Relaxed point defects in As2ScI9 (P1)

Each is one defect in a periodic cell, named by the atoms that it adds and removes. Nearby atoms may have rearranged, and its site needn't be the most stable one. Unless it was free, the lattice is the bulk crystal's, which may come from another functional.

Ge in place of one As atom (As7GeI36Sc4, charge +1), relaxed in r2SCAN+rVV10:
48
Lattice="12.3882 -0.0001 -0.0001 6.194 10.7302 -0.0026 -4.1292 -0.0024 13.5023" pbc="T T T"
I 4.187 2.34 1.631
I 12.342 2.308 1.645
I 8.245 2.477 1.643
I 6.133 5.926 1.615
I 14.482 6.072 1.635
I 8.228 9.6 1.624
I 10.42 5.869 1.652
I 12.241 9.463 1.703
I 16.618 9.503 1.652
I 10.215 1.246 5.036
I 10.214 8.317 4.991
I 14.57 8.389 5.018
I 6.185 1.09 5.055
I 2.104 1.22 5.091
I 12.479 4.646 5.064
I 4.104 4.751 5.085
I 8.359 4.9 5.06
I 6.294 8.241 5.065
As 4.171 0.01 6.734
As 2.111 3.535 6.686
Sc 10.349 3.547 6.715
Sc 4.121 7.164 6.701
Ge 8.321 7.194 6.651
As 14.43 10.725 6.709
I 10.227 5.974 8.309
I 6.336 6.131 8.299
I 8.336 9.421 8.323
I 4.083 9.515 8.343
I 12.404 9.55 8.331
I 4.087 2.216 8.415
I 8.334 2.327 8.361
I -0.002 2.54 8.423
I 2.304 5.862 8.443
I -2.062 1.121 11.83
I 1.96 1.197 11.846
I 6.241 1.209 11.834
I 4.18 4.626 11.799
I 8.194 4.772 11.842
I 0.068 4.852 11.791
I 10.328 8.285 11.849
I 2.001 8.369 11.802
I 6.25 8.393 11.816
As -0.067 0.008 13.472
As 6.214 3.523 13.47
Sc 2.051 3.579 13.469
Sc 8.25 7.148 13.496
As 12.409 7.18 13.462
As 2.064 10.714 13.497

Ge in place of one As atom (As19GeI90Sc10, charge -1), relaxed in r2SCAN+rVV10:
120
Lattice="2.0648 10.7278 13.4997 2.0649 -10.7327 13.5048 16.5177 -0.0013 6.751" pbc="T T T"
As 0.003 -0.005 0.008
I 4.064 -2.4 5.05
I 2.155 1.149 5.071
I 6.2 1.148 5.101
As 2.115 -3.521 6.69
As 8.183 -0.003 6.739
Ge 2.058 3.575 6.737
As 4.084 0.076 6.764
I 4.067 -4.802 8.384
I 2.14 -1.219 8.384
I 6.217 -1.158 8.382
I 10.238 -1.244 8.397
I 14.537 -1.213 8.392
I 8.33 2.338 8.391
I 12.385 2.468 8.386
I 4.126 2.236 8.456
I 2.189 5.982 8.464
I 10.356 -6.086 11.793
I 1.993 -5.949 11.829
I 6.264 -5.883 11.813
I 4.149 -2.462 11.819
I 16.535 -2.472 11.818
I 8.194 -2.359 11.816
I 12.462 -2.333 11.807
I 10.318 1.114 11.818
I 1.953 1.217 11.813
I 6.254 1.222 11.828
I 14.334 1.212 11.819
I 4.163 4.64 11.791
I 8.186 4.778 11.829
I 12.43 4.845 11.834
I 1.989 8.383 11.8
Sc 8.256 -7.149 13.473
Sc 2.062 -3.579 13.48
Sc 14.454 -3.576 13.491
As 6.219 -3.546 13.467
As 8.27 -0.009 13.513
As 12.36 0.03 13.47
As 6.207 3.529 13.456
Sc 2.06 3.578 13.473
Sc 14.501 3.579 13.484
Sc 8.256 7.155 13.482
I 6.26 -8.388 15.138
I 10.31 -8.262 15.139
I 8.205 -4.797 15.115
I 12.467 -4.837 15.145
I 6.273 -1.219 15.146
I 14.34 -1.235 15.147
I 10.298 -1.121 15.147
I 12.403 2.348 15.108
I 4.119 2.46 15.132
I 6.282 5.89 15.143
I 14.369 5.937 15.14
I 8.143 9.494 15.149
I 4.109 9.593 15.118
I 4.142 -4.65 15.151
I 16.518 -4.647 15.154
I 8.194 2.314 15.15
I 16.417 2.461 15.209
I 10.328 6.085 15.158
I 14.49 -6.083 18.548
I 16.584 -2.32 18.549
I 12.279 -9.498 18.567
I 16.569 -9.503 18.581
I 6.174 -5.881 18.552
I 10.394 -5.873 18.568
I 8.299 -2.422 18.604
I 4.198 -2.316 18.56
I 12.324 -2.346 18.562
I 14.449 1.129 18.578
I 6.087 1.225 18.559
I 10.379 1.231 18.581
I 8.29 4.647 18.552
I 4.196 4.83 18.563
I 12.317 4.78 18.58
I 16.59 4.847 18.561
I 14.475 8.262 18.572
I 10.394 8.403 18.553
Sc 12.38 -7.157 20.221
As 16.524 -7.196 20.217
Sc 6.173 -3.621 20.242
As 10.323 -3.544 20.22
As 4.117 -0.007 20.213
As 16.479 0.01 20.205
As 10.333 3.536 20.213
Sc 6.177 3.585 20.228
Sc 12.383 7.161 20.238
As 16.54 7.178 20.209
As 12.391 -0.013 20.26
I 18.52 -8.416 21.91
I 12.331 -4.821 21.885
I 16.591 -4.827 21.88
I 8.291 -4.645 21.91
I 6.114 -1.201 21.873
I 10.409 -1.215 21.905
I 18.47 -1.244 21.894
I 14.432 -1.124 21.888
I 4.198 2.347 21.891
I 12.325 2.321 21.902
I 16.58 2.34 21.884
I 8.25 2.471 21.887
I 10.413 5.897 21.897
I 18.521 5.921 21.88
I 14.472 6.069 21.892
I 18.537 -6.067 25.27
I 12.393 -2.47 25.328
I 16.443 -2.361 25.315
I 8.321 -2.326 25.307
I 6.198 1.131 25.329
I 18.582 1.125 25.324
I 10.215 1.215 25.315
I 14.499 1.225 25.327
I 16.443 4.774 25.331
As 14.479 -3.576 26.969
As 8.22 0.008 26.966
As 16.525 -0.012 27.011
As 14.466 3.53 26.962
I 14.541 -1.21 28.65
I 18.562 -1.118 28.638
I 16.456 2.321 28.645

Ge in place of one As atom (As19GeI90Sc10, atomic moments summing to 0.7 μB), relaxed in r2SCAN+rVV10:
120
Lattice="2.0648 10.7278 13.4997 2.0649 -10.7327 13.5048 16.5177 -0.0013 6.751" pbc="T T T"
As 0.001 -0.003 0.002
I 4.044 -2.342 5.051
I 6.189 1.138 5.078
I 2.107 1.222 5.073
As 2.08 -3.54 6.708
As 8.211 0.016 6.71
Ge 2.068 3.543 6.71
As 4.113 0.018 6.759
I 4.058 -4.799 8.377
I 2.136 -1.212 8.388
I 10.212 -1.234 8.391
I 14.533 -1.214 8.387
I 6.167 -1.109 8.385
I 4.068 2.315 8.412
I 8.32 2.349 8.379
I 12.377 2.47 8.387
I 2.159 5.889 8.38
I 10.358 -6.085 11.798
I 1.992 -5.952 11.825
I 6.267 -5.886 11.812
I 4.148 -2.465 11.82
I 16.528 -2.463 11.822
I 8.184 -2.353 11.803
I 12.455 -2.324 11.805
I 10.329 1.131 11.826
I 1.955 1.219 11.812
I 6.245 1.23 11.824
I 14.343 1.216 11.814
I 4.165 4.647 11.797
I 8.188 4.78 11.822
I 12.462 4.844 11.811
I 1.988 8.377 11.798
Sc 8.255 -7.153 13.474
Sc 2.063 -3.578 13.482
Sc 14.447 -3.581 13.485
As 6.213 -3.55 13.46
As 8.26 -0.005 13.504
As 12.354 0.008 13.459
As 6.205 3.534 13.458
Sc 2.061 3.58 13.472
Sc 14.448 3.577 13.476
Sc 8.257 7.152 13.48
I 6.259 -8.389 15.133
I 10.314 -8.263 15.138
I 8.192 -4.81 15.127
I 12.473 -4.837 15.148
I 4.144 -4.649 15.148
I 16.531 -4.65 15.148
I 6.273 -1.216 15.137
I 14.343 -1.243 15.146
I 10.299 -1.122 15.131
I 8.195 2.314 15.148
I 12.454 2.339 15.137
I 4.121 2.472 15.137
I 16.503 2.473 15.143
I 6.286 5.894 15.144
I 14.385 5.923 15.13
I 10.34 6.079 15.145
I 8.15 9.489 15.143
I 4.104 9.612 15.128
I 14.488 -6.086 18.549
I 4.196 -2.324 18.55
I 8.291 4.647 18.547
I 12.272 -9.512 18.563
I 16.567 -9.502 18.577
I 6.122 -5.948 18.572
I 10.397 -5.886 18.561
I 8.282 -2.462 18.565
I 12.315 -2.353 18.553
I 16.584 -2.326 18.556
I 14.457 1.126 18.573
I 6.084 1.222 18.563
I 10.373 1.23 18.575
I 4.2 4.846 18.56
I 12.315 4.781 18.575
I 16.591 4.845 18.56
I 14.47 8.267 18.57
I 10.385 8.408 18.554
Sc 12.384 -7.154 20.224
As 16.527 -7.198 20.212
Sc 6.197 -3.579 20.219
As 10.345 -3.552 20.209
As 4.092 0.009 20.205
As 16.483 0.01 20.209
As 10.332 3.536 20.21
Sc 6.188 3.585 20.225
Sc 12.382 7.156 20.232
As 16.536 7.18 20.21
As 12.389 -0.005 20.255
I 18.517 -8.421 21.902
I 12.32 -4.809 21.877
I 16.61 -4.839 21.899
I 8.273 -4.652 21.893
I 6.079 -1.25 21.895
I 10.402 -1.219 21.888
I 18.475 -1.242 21.894
I 14.427 -1.12 21.882
I 4.194 2.341 21.881
I 12.323 2.314 21.897
I 16.582 2.342 21.882
I 8.247 2.47 21.887
I 10.411 5.895 21.895
I 18.515 5.922 21.877
I 14.466 6.083 21.897
I 18.612 -6.092 25.301
I 12.408 -2.469 25.323
I 16.446 -2.358 25.305
I 8.327 -2.327 25.306
I 6.198 1.125 25.325
I 18.586 1.128 25.326
I 10.214 1.216 25.312
I 14.504 1.227 25.326
I 16.445 4.777 25.324
As 14.475 -3.552 26.965
As 8.224 0.008 26.96
As 16.519 -0.009 27.006
As 14.463 3.531 26.961
I 14.534 -1.22 28.641
I 18.559 -1.125 28.632
I 16.453 2.309 28.65
